Relaxed structures from a DFT study of the aqueous equilibrium [TaO(OH)3(H2O)2] + C2H4O3 ⇌ [Ta(C2H2O3)(OH)3(H2O)] + 2 H2O; ligand, in any protonation state: glycolate

They can include metastable forms and fragments. Learned potentials proposed many of the starting structures.

A dissolved species (2 C, 7 H, 7 O and 1 Ta atoms, singlet), relaxed in B3LYP-D4 in a continuum of water:
17
pbc="F F F"
Ta 0.484 0.582 -0.69
O 0.404 0.343 1.243
C -0.75 -0.041 1.943
C -1.909 -0.133 0.953
O -1.544 0.109 -0.275
O -3.056 -0.409 1.294
H -0.616 -1.024 2.428
H -1 0.694 2.727
O 2.405 0.496 -0.845
O 0.638 -1.711 -0.638
O -0.054 0.249 -2.513
O 0.329 2.489 -0.77
H 0.433 3.065 0.005
H -0.85 -0.198 -2.834
H 1.118 -2.095 0.115
H 2.975 -0.275 -0.708
H 0.992 -2.141 -1.435

A dissolved species (2 C, 9 H, 8 O and 1 Ta atoms, singlet), relaxed in B3LYP-D4 in a continuum of water:
20
pbc="F F F"
Ta 0.384 -0.091 -0.272
O 0.009 1.842 -0.506
C -1.086 2.503 0.066
C -1.886 1.512 0.891
O -1.376 0.317 0.849
O -2.898 1.81 1.523
H -0.755 3.331 0.719
H -1.743 2.933 -0.712
O 1.876 0.489 -1.415
O -0.472 -2.033 0.715
O 1.405 -0.101 1.387
O -0.704 -0.839 -1.706
O 1.683 -2.005 -0.692
H 1.877 1.431 -1.64
H -0.932 -1.861 1.554
H 0.203 -2.708 0.895
H 1.345 -0.745 2.106
H -1.21 -1.661 -1.641
H 1.654 -2.265 -1.628
H 2.624 -1.859 -0.493

A dissolved species (2 C, 7 H, 7 O and 1 Ta atoms, singlet), relaxed in B3LYP-D4 in a continuum of water:
17
pbc="F F F"
Ta 0.927 0.036 -0.781
O -1.311 0.233 -0.301
C -1.749 -0.086 1.025
C -0.588 -0.728 1.769
O 0.538 -0.742 1.126
O -0.744 -1.184 2.898
H -2.053 0.827 1.559
H -2.597 -0.786 0.989
O 0.527 -1.793 -1.313
O 1.154 1.689 0.227
O 0.404 0.869 -2.418
O 2.817 -0.221 -1.045
H -1.79 0.999 -0.659
H 3.45 0.471 -0.795
H 1.147 1.805 1.188
H 0.337 -2.552 -0.744
H -0.468 1.163 -2.722

A dissolved species (2 C, 7 H, 7 O and 1 Ta atoms, singlet), relaxed in B3LYP-D4 in a continuum of water:
17
pbc="F F F"
Ta 0.512 0.581 -0.586
O 0.457 0.293 1.341
C -0.697 -0.07 2.052
C -1.875 -0.096 1.082
O -1.525 0.167 -0.146
O -3.025 -0.344 1.437
H -0.588 -1.068 2.51
H -0.908 0.653 2.858
O 2.421 0.416 -0.809
O 0.57 -1.715 -0.63
O -0.087 0.337 -2.404
O 0.446 2.495 -0.528
H 0.331 3.05 -1.316
H -0.925 -0.034 -2.715
H 0.866 -2.126 -1.46
H 2.957 -0.39 -0.769
H 1.069 -2.149 0.082

A dissolved species with 12 outer waters (2 C, 31 H, 19 O and 1 Ta atoms, singlet), relaxed in B3LYP-D4 in a continuum of water:
53
pbc="F F F"
Ta -1.31 -0.182 0.084
O -1.434 -0.533 2.033
C -2.432 -1.34 2.601
C -3.422 -1.739 1.512
O -3.083 -1.299 0.332
O -4.428 -2.407 1.737
H -2.006 -2.26 3.04
H -2.973 -0.803 3.399
O 0.533 0.45 0.148
O -0.313 -2.252 0.11
O -1.526 -0.624 -1.783
O -2.042 1.556 0.048
H -1.77 2.313 -0.565
H -1.999 -1.414 -2.164
H 0.135 -2.407 0.979
H 1.346 -0.094 0.319
H 0.403 -2.361 -0.578
O -2.116 -4.298 -0.536
H -1.457 -3.637 -0.226
H -1.604 -5.101 -0.715
O -2.798 -2.792 -2.722
H -2.582 -3.438 -2.004
H -2.389 -3.153 -3.523
O 2.714 -1.07 0.577
H 3.579 -0.641 0.501
H 2.594 -1.611 -0.239
O -0.109 4.869 0.673
H 0.411 4.114 1.042
H 0.546 5.557 0.479
O 0.933 -2.022 2.553
H 0.249 -1.323 2.587
H 1.676 -1.624 2.055
O 1.255 2.653 1.613
H 2.18 2.787 1.351
H 0.948 1.897 1.053
O 1.29 1.259 4.061
H 1.33 0.326 3.8
H 1.282 1.752 3.211
O 1.729 -2.353 -1.626
H 1.97 -3.165 -2.096
H 1.487 -1.68 -2.321
O -1.134 3.483 -1.473
H -0.786 4.082 -0.769
H -0.328 3.02 -1.806
O 0.797 -0.459 -3.304
H -0.076 -0.495 -2.847
H 1.138 0.424 -3.047
O 1.184 2.034 -2.047
H 1.004 1.495 -1.244
H 1.904 2.651 -1.782
O 3.08 3.883 -1.208
H 3.802 3.502 -0.683
H 2.616 4.47 -0.59

A dissolved species with 12 outer waters (2 C, 31 H, 19 O and 1 Ta atoms, singlet), relaxed in B3LYP-D4 in a continuum of water:
53
pbc="F F F"
Ta -0.676 0.454 -0.336
O -0.599 0.145 1.623
C -1.583 -0.561 2.33
C -2.731 -0.867 1.375
O -2.506 -0.473 0.158
O -3.763 -1.438 1.732
H -1.192 -1.515 2.726
H -1.965 0.029 3.18
O 1.228 0.895 -0.372
O 0.04 -1.683 -0.362
O -1.086 0.096 -2.168
O -1.327 2.249 -0.307
H -1.049 2.89 0.417
H -1.266 -0.763 -2.65
H 0.553 -1.979 0.449
H 1.832 0.6 0.327
H 0.579 -1.935 -1.162
O 1.396 -2.241 -2.621
H 2.036 -2.968 -2.624
H 1.919 -1.41 -2.746
O -4.028 -2.226 4.389
H -3.929 -1.964 3.445
H -4.197 -3.179 4.36
O 1.188 1.732 2.912
H 0.524 1.18 2.429
H 1.82 2.011 2.232
O 2.459 -0.713 3.491
H 2.068 0.182 3.363
H 3.407 -0.598 3.321
O 0.452 1.604 -4.007
H 1.315 1.225 -3.734
H -0.18 1.088 -3.463
O 2.531 0.237 -2.718
H 2.162 0.528 -1.849
H 3.485 0.397 -2.672
O -1.31 -2.256 -3.393
H -1.672 -2.795 -2.652
H -0.34 -2.377 -3.312
O 1.32 -2.526 1.782
H 2.014 -3.17 1.575
H 1.752 -1.856 2.372
O -0.346 3.925 1.5
H 0.391 4.231 0.913
H 0.084 3.338 2.15
O 1.556 4.648 -0.369
H 2.324 4.06 -0.307
H 1.055 4.33 -1.163
O -0.112 3.788 -2.367
H 0.184 3.1 -3.007
H -0.652 3.279 -1.726
O -2.064 -3.475 -0.986
H -1.369 -2.897 -0.604
H -1.729 -4.377 -0.874
